Relaxed structures: I41/a BaAu2O4(101) on R-3m MgAl2Se4(0001)

2 cells of BaAu2O4(101) on 6 of MgAl2Se4(0001), with [1-1-1] along [10-10]; the film is strained by +4.4% and −4.2% in the plane and +0.5% along its normal. The learned potential PET-MAD placed the film on the substrate, for up to three pairs of terminations. DFT then relaxed up to 6 Å on each side of the interface, with the rest of the substrate held and the rest of the film rigid, and the same atoms of each slab alone.

The strained slab of I41/a BaAu2O4(101) alone (32 Au, 16 Ba and 64 O atoms), relaxed in r2SCAN+rVV10:
112
Lattice="0 6.7102 0 -11.6225 0 0 0 0 38.4" pbc="T T F"
O -3.79 2.598 7.24
Au -2.326 2.25 8.34
Ba -5.796 2.444 8.872
Ba -0.079 5.491 9.12
O -2.022 0.511 9.25
O -0.608 2.858 9.243
O -7.418 4.517 9.529
O -10.277 1.034 9.837
O -4.557 4.343 10
Au -8.776 0.311 10.926
O -4.051 1.915 10.935
O -7.611 1.97 10.892
Au -0.043 1.957 10.939
O -9.814 5.319 10.93
Au -2.928 0.265 11.016
Au -2.991 3.619 11.025
Au -8.637 3.693 10.965
Au -6.093 5.039 11.052
O -1.867 5.293 11.074
O -1.453 2.861 12.051
O -7.365 6.211 12.076
O -11.226 1.023 12.683
O -9.51 3.337 12.754
O -3.656 0.062 12.87
O -5.431 4.519 12.867
Ba -5.793 1.664 13.017
Ba -11.555 5.019 13.063
Au -9.584 1.579 13.684
Au -3.756 4.978 13.752
Ba -1.782 1.543 14.413
Ba -7.593 4.898 14.413
O -3.914 3.143 14.574
O -9.726 6.498 14.574
O -7.928 2.19 14.707
O -2.117 5.545 14.707
O -6.088 0.395 15.38
O -0.277 3.75 15.38
O -11.472 1.325 16.359
O -5.661 4.68 16.359
Au -7.488 1.329 16.46
Au -10.39 3.009 16.456
Au -4.588 3.009 16.458
Au -1.676 4.684 16.46
Au -10.399 6.364 16.458
Au -4.579 6.364 16.456
O -3.506 1.344 16.558
O -9.317 4.699 16.558
O -8.885 2.271 17.538
O -3.074 5.626 17.538
O -7.045 0.471 18.215
O -1.234 3.827 18.215
O -5.251 2.875 18.346
O -11.062 6.23 18.346
Ba -1.573 1.116 18.5
Ba -7.384 4.471 18.5
Au -5.396 1.066 19.198
Au -11.207 4.421 19.198
Ba -9.225 1.014 19.893
Ba -3.413 4.369 19.893
O -11.357 2.614 20.054
O -5.546 5.969 20.054
O -3.749 1.661 20.186
O -9.56 5.016 20.186
O -7.72 3.221 20.86
O -1.908 6.577 20.86
O -7.292 0.796 21.839
O -1.481 4.151 21.839
Au -3.308 0.8 21.94
Au -6.211 2.48 21.936
Au -0.408 2.48 21.938
Au -9.119 4.155 21.94
Au -6.219 5.835 21.938
Au -0.4 5.835 21.936
O -10.949 0.815 22.038
O -5.138 4.17 22.038
O -4.705 1.742 23.018
O -10.516 5.097 23.018
O -8.676 3.298 23.695
O -2.865 6.653 23.695
O -1.071 2.346 23.826
O -6.883 5.702 23.826
Ba -9.016 0.588 23.98
Ba -3.204 3.943 23.98
Au -1.235 0.508 24.658
Au -7.026 3.909 24.724
Ba -5.049 0.477 25.344
Ba -10.823 3.843 25.389
O -11.163 0.958 25.531
O -1.344 5.418 25.537
O -7.102 2.144 25.658
O -5.386 4.467 25.741
O -9.205 6.003 26.313
O -3.524 2.629 26.359
Au -10.49 0.45 27.347
O -3.118 0.189 27.355
Au -1.983 1.863 27.387
Au -2.053 5.22 27.403
O -6.771 0.167 27.494
Au -7.949 1.794 27.466
O -8.986 3.516 27.535
Au -4.948 3.512 27.474
O -0.925 3.567 27.489
Au -7.817 5.176 27.489
O -0.415 1.127 28.405
O -6.327 4.45 28.586
O -9.173 0.938 28.89
O -4.392 2.601 29.167
O -2.938 4.953 29.181
Ba -4.894 6.685 29.322
Ba -10.798 2.998 29.581
Au -2.677 3.198 30.091
O -1.173 2.854 31.143

The interface (24 Al, 32 Au, 16 Ba, 12 Mg, 64 O and 48 Se atoms), relaxed in r2SCAN+rVV10:
196
Lattice="0 6.7102 0 -11.6225 0 0 0 0 60.48" pbc="T T F"
Se -9.682 1.104 7.287
Se -5.808 1.104 7.287
Se -1.934 1.104 7.287
Se -11.619 4.459 7.287
Se -7.745 4.459 7.287
Se -3.871 4.459 7.287
Al -11.62 2.222 8.347
Al -7.746 2.222 8.347
Al -3.872 2.222 8.347
Al -9.683 5.577 8.347
Al -5.809 5.577 8.347
Al -1.934 5.577 8.347
Se -7.747 2.236 10.63
Se -3.873 2.236 10.63
Se 0.001 2.236 10.63
Se -9.685 5.591 10.63
Se -5.81 5.591 10.63
Se -1.936 5.591 10.63
Mg -9.685 1.118 12.064
Mg -5.811 1.118 12.064
Mg -1.937 1.118 12.064
Mg -7.748 4.473 12.064
Mg -3.874 4.473 12.064
Mg 0 4.473 12.064
Se -7.748 0 13.497
Se -3.874 0 13.497
Se 0 0 13.497
Se -9.685 3.355 13.497
Se -5.811 3.355 13.497
Se -1.937 3.355 13.497
Al -7.748 0 15.782
Al -3.874 0 15.782
Al 0 0 15.782
Al -9.685 3.355 15.782
Al -5.811 3.355 15.782
Al -1.937 3.355 15.782
Se -9.685 1.118 16.834
Se -5.811 1.118 16.834
Se -1.937 1.118 16.834
Se -7.748 4.473 16.834
Se -3.874 4.473 16.834
Se 0 4.473 16.834
Se -7.748 0 20.152
Se -3.874 0 20.152
Se 0 0 20.152
Se -9.685 3.355 20.152
Se -5.811 3.355 20.152
Se -1.937 3.355 20.152
Al -9.685 1.118 21.204
Al -5.811 1.118 21.204
Al -1.937 1.118 21.204
Al -7.748 4.473 21.204
Al -3.874 4.473 21.204
Al 0 4.473 21.204
Se -9.685 1.118 23.489
Se -5.811 1.118 23.489
Se -1.937 1.118 23.489
Se -7.748 4.473 23.489
Se -3.874 4.473 23.489
Se 0 4.473 23.489
Mg -7.748 0 24.921
Mg -3.874 0 24.921
Mg 0 0 24.921
Mg -9.685 3.355 24.921
Mg -5.811 3.355 24.921
Mg -1.937 3.355 24.921
Se -9.676 5.589 26.335
Se -7.753 2.238 26.377
Se -3.871 2.244 26.352
Se -0.002 2.236 26.369
Se -5.816 5.586 26.36
Se -1.941 5.595 26.362
Al -3.895 2.241 28.637
Al -9.681 5.578 28.615
Al -5.817 5.602 28.646
Al -1.95 5.593 28.65
Al -7.742 2.24 28.667
Al -0.005 2.261 28.657
Se -3.894 0.016 29.69
Se -9.693 3.367 29.72
Se -5.811 3.364 29.721
Se -1.949 3.364 29.72
Se -11.604 6.699 29.664
Se -7.758 6.707 29.708
Au -1.569 0.883 32.443
O -2.762 6.032 32.514
Ba -5.848 1.173 32.686
Ba -11.536 4.646 32.696
O -7.919 2.845 32.798
O -0.105 2.141 32.923
O -6.201 5.342 33.041
O -4.384 3.301 33.522
O -10.074 0.054 33.559
O -9.668 4.302 34.528
O -1.8 4.292 34.525
Au -2.981 5.896 34.497
O -3.978 0.916 34.573
Au -11.409 1.083 34.628
Au -8.592 2.617 34.578
Au -2.85 2.591 34.563
Au -5.705 4.328 34.594
Au -8.586 5.982 34.601
O -7.513 0.958 34.72
O -1.295 1.924 35.662
O -7.101 5.226 35.697
O -11.104 0.058 36.322
O -5.277 3.375 36.316
O -9.325 2.416 36.464
O -3.411 5.757 36.463
Ba -11.452 4.055 36.635
Ba -5.608 0.665 36.669
Au -9.453 0.61 37.323
Au -3.629 3.949 37.307
Ba -1.653 0.54 38.007
Ba -7.464 3.895 38.007
O -3.785 2.14 38.167
O -9.597 5.495 38.167
O -7.799 1.187 38.3
O -1.988 4.542 38.3
O -0.148 2.748 38.974
O -5.959 6.103 38.974
O -11.343 0.323 39.953
Au -10.261 2.007 40.049
O -5.532 3.678 39.953
Au -4.45 5.362 40.049
Au -7.359 0.326 40.054
Au -4.459 2.007 40.052
Au -1.547 3.681 40.054
Au -10.27 5.362 40.052
O -3.377 0.341 40.152
O -9.188 3.696 40.152
O -8.756 1.268 41.131
O -2.945 4.624 41.131
O -1.105 2.824 41.808
O -6.916 6.179 41.808
O -5.122 1.873 41.94
O -10.933 5.228 41.94
Ba -1.444 0.114 42.094
Ba -7.255 3.469 42.094
Au -5.267 0.063 42.791
Au -11.078 3.418 42.791
Ba -9.096 0.011 43.486
Ba -3.284 3.366 43.486
O -11.228 1.611 43.647
O -5.417 4.966 43.647
O -3.62 0.659 43.78
O -9.431 4.014 43.78
O -7.591 2.219 44.453
O -1.78 5.574 44.453
O -1.352 3.149 45.432
O -7.164 6.504 45.432
Au -6.082 1.478 45.529
Au -0.279 1.478 45.531
Au -8.99 3.152 45.533
Au -6.09 4.833 45.531
Au -0.271 4.833 45.529
Au -3.179 6.508 45.533
O -5.008 3.168 45.631
O -10.82 6.523 45.631
O -4.576 0.74 46.611
O -10.387 4.095 46.611
O -8.547 2.295 47.288
O -2.736 5.651 47.288
O -0.942 1.344 47.419
O -6.754 4.699 47.419
Ba -3.075 2.94 47.573
Ba -8.887 6.295 47.573
Au -6.883 2.863 48.255
Au -1.096 6.246 48.294
Ba -10.753 2.832 48.968
Ba -4.893 6.15 48.985
O -7.004 1.044 49.076
O -1.323 4.44 49.155
O -11.076 0.122 49.269
O -5.236 3.414 49.261
O -3.401 1.56 49.934
O -9.219 4.96 49.864
O -8.811 2.503 50.85
Au -7.733 0.846 50.986
Au -4.937 2.382 50.955
Au -7.749 4.195 50.981
Au -10.623 5.834 50.978
Au -1.853 0.878 51.056
O -0.737 2.557 51.08
Au -1.747 4.285 51.139
O -6.656 5.871 51.069
O -2.921 5.891 51.102
O -6.258 3.419 52.033
O -0.315 0.147 52.081
O -10.135 4.752 52.496
O -4.629 1.298 52.637
O -8.417 0.62 52.759
Ba -10.431 2.256 52.994
Ba -4.793 5.537 52.965
O -2.014 4.15 53.124
Au -3.198 2.583 53.165

The strained slab of I41/a BaAu2O4(101) alone (32 Au, 16 Ba and 64 O atoms), relaxed in r2SCAN+rVV10:
112
Lattice="0 6.7102 0 -11.6225 0 0 0 0 34.56" pbc="T T F"
Au -1.536 0.84 6.911
O -2.804 6.067 6.958
Ba -5.845 1.189 7.149
Ba -11.483 4.607 7.17
O -7.924 2.839 7.313
O -0.089 2.102 7.394
O -6.194 5.384 7.581
O -4.394 3.303 8.013
O -10.067 0.026 8.063
Au -2.846 2.593 9.034
O -9.665 4.291 9.039
O -1.79 4.294 8.956
Au -2.98 5.899 8.951
O -3.978 0.918 9.052
Au -11.402 1.067 9.118
Au -8.588 2.606 9.092
Au -5.7 4.33 9.103
Au -8.578 5.972 9.113
O -7.502 0.949 9.212
O -1.29 1.925 10.134
O -7.093 5.22 10.213
O -11.106 0.055 10.822
O -5.265 3.355 10.808
O -3.381 5.738 10.928
O -9.328 2.407 10.972
Ba -11.456 4.049 11.127
Ba -5.593 0.65 11.157
Au -9.451 0.6 11.822
Au -3.617 3.936 11.791
Ba -1.646 0.528 12.5
Ba -7.458 3.883 12.5
O -3.779 2.128 12.66
O -9.59 5.483 12.66
O -7.793 1.175 12.793
O -1.982 4.53 12.793
O -0.141 2.736 13.467
O -5.953 6.091 13.467
O -11.337 0.311 14.446
O -5.526 3.666 14.446
Au -7.352 0.314 14.547
Au -10.255 1.994 14.542
Au -4.452 1.995 14.544
Au -1.541 3.669 14.547
Au -10.263 5.35 14.544
Au -4.444 5.35 14.542
O -3.37 0.329 14.645
O -9.182 3.684 14.645
O -8.749 1.256 15.624
O -2.938 4.612 15.624
O -1.098 2.812 16.301
O -6.909 6.167 16.301
O -5.115 1.861 16.433
O -10.927 5.216 16.433
Ba -1.437 0.102 16.587
Ba -7.248 3.457 16.587
Au -5.261 0.051 17.284
Au -11.072 3.406 17.284
Ba -9.089 -0.001 17.979
Ba -3.278 3.355 17.979
O -11.222 1.599 18.14
O -5.411 4.954 18.14
O -3.613 0.647 18.273
O -9.425 4.002 18.273
O -7.585 2.207 18.946
O -1.773 5.562 18.946
O -1.346 3.137 19.925
O -7.157 6.492 19.925
Au -6.076 1.466 20.022
Au -0.273 1.466 20.024
Au -8.984 3.14 20.026
Au -6.084 4.821 20.024
Au -0.264 4.821 20.022
Au -3.173 6.495 20.026
O -5.002 3.156 20.124
O -10.813 6.511 20.124
O -4.57 0.728 21.104
O -10.381 4.083 21.104
O -8.541 2.283 21.781
O -2.73 5.638 21.781
O -0.936 1.332 21.912
O -6.747 4.687 21.912
Ba -3.069 2.928 22.066
Ba -8.88 6.283 22.066
Au -6.877 2.851 22.747
Au -1.09 6.234 22.787
Ba -10.747 2.82 23.46
Ba -4.887 6.138 23.478
O -6.997 1.032 23.569
O -1.317 4.428 23.648
O -11.069 0.11 23.762
O -5.23 3.402 23.754
O -3.395 1.548 24.427
O -9.213 4.948 24.357
O -8.805 2.491 25.343
Au -4.931 2.37 25.448
Au -7.727 0.834 25.479
Au -1.847 0.866 25.549
Au -7.743 4.183 25.474
Au -10.617 5.822 25.471
O -0.731 2.545 25.573
Au -1.741 4.273 25.632
O -6.65 5.859 25.562
O -2.915 5.88 25.595
O -6.252 3.407 26.526
O -0.308 0.135 26.574
O -10.128 4.74 26.989
O -4.622 1.286 27.13
O -8.411 0.608 27.252
Ba -10.425 2.244 27.487
Ba -4.787 5.525 27.458
O -2.008 4.138 27.617
Au -3.192 2.571 27.658
